Relaxed surfaces of Te2La3Ge (P-3m1)

Miller indices refer to the conventional cell with roughly a = 4.5 Å, c = 22.6 Å. A slab's termination, or an adsorbate's site, needn't be the most stable one. Unless it was free, the lattice is the bulk crystal's, which may come from another functional.

A (01-14) slab (6 Ge, 18 La and 12 Te atoms), relaxed in RPBE:
36
Lattice="4.5637 0 0 0 27.7445 0 0 0 22.4826" pbc="T T F"
Te 2.282 2.461 7.833
Te 2.282 7.096 7.754
Te 2.282 11.769 7.841
Te 2.282 20.977 7.875
La 0 4.789 8.144
La 0 14.303 8.062
Ge 2.282 16.323 8.12
La 0 23.472 8.057
Ge 2.282 25.534 8.117
La 0 9.427 8.172
La 0 18.492 8.224
La 0 27.648 8.205
Ge 0 0.1 11.227
La 2.282 7.085 11.196
Te 0 9.368 11.241
Te 0 14.037 11.225
La 2.282 16.538 11.199
Te 0 23.24 11.241
La 2.282 25.706 11.195
La 2.282 2.198 11.283
Te 0 4.699 11.257
La 2.282 11.651 11.287
Ge 0 18.636 11.256
La 2.282 20.775 11.287
La 0 0.244 14.259
La 0 9.309 14.31
La 0 13.947 14.338
La 0 18.833 14.278
Ge 2.282 2.413 14.363
La 0 4.433 14.421
Ge 2.282 20.947 14.366
La 0 23.008 14.426
Te 2.282 6.967 14.641
Te 2.282 16.275 14.649
Te 2.282 25.504 14.608
Te 2.282 11.64 14.728

A (01-14) slab with H added as an adsorbate (12 Ge, 1 H, 36 La and 24 Te atoms), relaxed in RPBE with the first 46 atoms held:
73
Lattice="9.1275 0 0 0 27.7445 0 0 0 22.4826" pbc="T T F"
Te 2.282 7.096 6.504
Te 6.846 7.096 6.504
Te 2.282 2.461 6.583
Te 6.846 2.461 6.583
Te 2.282 11.769 6.591
Te 6.846 11.769 6.591
Te 2.282 20.977 6.625
Te 6.846 20.977 6.625
La 0 14.303 6.812
La 4.564 14.303 6.812
La 0 23.472 6.807
La 4.564 23.472 6.807
La 0 4.789 6.894
La 4.564 4.789 6.894
La 0 9.427 6.922
La 4.564 9.427 6.922
Ge 2.282 16.323 6.87
Ge 6.846 16.323 6.87
Ge 2.282 25.534 6.867
Ge 6.846 25.534 6.867
La 0 18.492 6.974
La 4.564 18.492 6.974
La 0 27.648 6.955
La 4.564 27.648 6.955
La 2.282 7.085 9.946
La 6.846 7.085 9.946
La 2.282 16.538 9.949
La 6.846 16.538 9.949
La 2.282 25.706 9.945
La 6.846 25.706 9.945
Ge 0 0.1 9.977
Ge 4.564 0.1 9.977
Te 0 4.699 10.007
Te 4.564 4.699 10.007
Te 0 9.368 9.991
Te 4.564 9.368 9.991
La 2.282 11.651 10.037
La 6.846 11.651 10.037
Te 0 14.037 9.975
Te 4.564 14.037 9.975
Ge 0 18.636 10.006
Ge 4.564 18.636 10.006
La 2.282 20.775 10.037
La 6.846 20.775 10.037
Te 0 23.24 9.991
Te 4.564 23.24 9.991
La 2.283 2.2 10.031
La 6.847 2.199 10.033
La 0.014 0.259 13.005
La 4.568 0.255 13.006
La 4.626 18.753 13.022
La 9.123 18.817 13.008
Ge 2.292 2.415 13.111
Ge 6.853 2.414 13.112
La 0.008 9.305 13.057
La 4.573 9.302 13.057
La 0.017 13.943 13.085
La 4.571 13.951 13.085
Ge 6.845 20.949 13.145
La 0.007 4.434 13.169
La 4.572 4.435 13.169
Ge 2.371 20.943 13.169
La 9.125 23.014 13.161
La 4.638 23.085 13.168
Te 2.288 6.968 13.393
Te 6.854 6.968 13.395
Te 2.293 16.281 13.403
Te 6.872 16.272 13.406
Te 2.298 25.496 13.368
Te 6.879 25.51 13.373
Te 2.294 11.64 13.479
Te 6.853 11.643 13.478
H 0.922 20.902 14.057

A (01-14) slab with H added as an adsorbate (12 Ge, 1 H, 36 La and 24 Te atoms), relaxed in RPBE with the first 46 atoms held:
73
Lattice="9.1275 0 0 0 27.7445 0 0 0 22.4826" pbc="T T F"
Te 2.282 7.096 6.504
Te 6.846 7.096 6.504
Te 2.282 2.461 6.583
Te 6.846 2.461 6.583
Te 2.282 11.769 6.591
Te 6.846 11.769 6.591
Te 2.282 20.977 6.625
Te 6.846 20.977 6.625
La 0 14.303 6.812
La 4.564 14.303 6.812
La 0 23.472 6.807
La 4.564 23.472 6.807
La 0 4.789 6.894
La 4.564 4.789 6.894
La 0 9.427 6.922
La 4.564 9.427 6.922
Ge 2.282 16.323 6.87
Ge 6.846 16.323 6.87
Ge 2.282 25.534 6.867
Ge 6.846 25.534 6.867
La 0 18.492 6.974
La 4.564 18.492 6.974
La 0 27.648 6.955
La 4.564 27.648 6.955
La 2.282 7.085 9.946
La 6.846 7.085 9.946
La 2.282 16.538 9.949
La 6.846 16.538 9.949
La 2.282 25.706 9.945
La 6.846 25.706 9.945
Ge 0 0.1 9.977
Ge 4.564 0.1 9.977
Te 0 4.699 10.007
Te 4.564 4.699 10.007
Te 0 9.368 9.991
Te 4.564 9.368 9.991
La 2.282 11.651 10.037
La 6.846 11.651 10.037
Te 0 14.037 9.975
Te 4.564 14.037 9.975
Ge 0 18.636 10.006
Ge 4.564 18.636 10.006
La 2.282 20.775 10.037
La 6.846 20.775 10.037
Te 0 23.24 9.991
Te 4.564 23.24 9.991
La 2.282 2.186 10.033
La 6.846 2.189 10.032
La 4.573 0.213 13.009
La 9.118 0.213 13.009
La 4.572 18.866 13.027
La 9.12 18.866 13.027
Ge 2.282 2.351 13.105
Ge 6.846 2.376 13.104
La 0.049 14.052 13.083
La 4.515 14.052 13.083
Ge 2.282 20.961 13.113
Ge 6.846 20.967 13.114
La 0.035 4.373 13.172
La 4.529 4.373 13.172
Te 6.846 6.684 13.218
La 4.85 9.284 13.167
La 8.841 9.284 13.167
La 0.002 23.019 13.174
La 4.562 23.019 13.174
Te 6.846 11.927 13.349
Te 2.282 7.052 13.356
Te 2.282 11.62 13.446
Te 6.846 16.328 13.389
Te 2.282 16.364 13.437
Te 2.282 25.496 13.359
Te 6.846 25.489 13.362
H 6.846 9.309 14.29

A (01-14) slab with H added as an adsorbate (12 Ge, 1 H, 36 La and 24 Te atoms), relaxed in RPBE with the first 46 atoms held:
73
Lattice="9.1275 0 0 0 27.7445 0 0 0 22.4826" pbc="T T F"
Te 2.282 7.096 6.504
Te 6.846 7.096 6.504
Te 2.282 2.461 6.583
Te 6.846 2.461 6.583
Te 2.282 11.769 6.591
Te 6.846 11.769 6.591
Te 2.282 20.977 6.625
Te 6.846 20.977 6.625
La 0 14.303 6.812
La 4.564 14.303 6.812
La 0 23.472 6.807
La 4.564 23.472 6.807
La 0 4.789 6.894
La 4.564 4.789 6.894
La 0 9.427 6.922
La 4.564 9.427 6.922
Ge 2.282 16.323 6.87
Ge 6.846 16.323 6.87
Ge 2.282 25.534 6.867
Ge 6.846 25.534 6.867
La 0 18.492 6.974
La 4.564 18.492 6.974
La 0 27.648 6.955
La 4.564 27.648 6.955
La 2.282 7.085 9.946
La 6.846 7.085 9.946
La 2.282 16.538 9.949
La 6.846 16.538 9.949
La 2.282 25.706 9.945
La 6.846 25.706 9.945
Ge 0 0.1 9.977
Ge 4.564 0.1 9.977
Te 0 4.699 10.007
Te 4.564 4.699 10.007
Te 0 9.368 9.991
Te 4.564 9.368 9.991
La 2.282 11.651 10.037
La 6.846 11.651 10.037
Te 0 14.037 9.975
Te 4.564 14.037 9.975
Ge 0 18.636 10.006
Ge 4.564 18.636 10.006
La 2.282 20.775 10.037
La 6.846 20.775 10.037
Te 0 23.24 9.991
Te 4.564 23.24 9.991
La 2.282 2.194 10.034
La 6.845 2.194 10.034
La 0 0.245 13.01
La 4.564 0.246 13.011
La 4.564 9.263 13.049
La 0 18.854 13.035
La 4.564 18.859 13.03
Ge 2.283 2.412 13.105
Ge 6.845 2.412 13.105
La 0 9.295 13.062
La 4.564 13.975 13.109
Ge 2.278 20.966 13.11
Ge 6.849 20.966 13.11
La 0 4.421 13.178
La 4.564 4.428 13.173
La 0 23.024 13.178
La 4.564 23.023 13.178
Te 2.272 6.951 13.392
Te 6.855 6.951 13.392
Te 2.312 11.621 13.421
Te 6.816 11.621 13.421
Te 2.325 16.328 13.366
Te 6.803 16.328 13.366
Te 2.282 25.512 13.355
Te 6.845 25.512 13.355
La 0 14.002 13.461
H 0 13.714 15.554
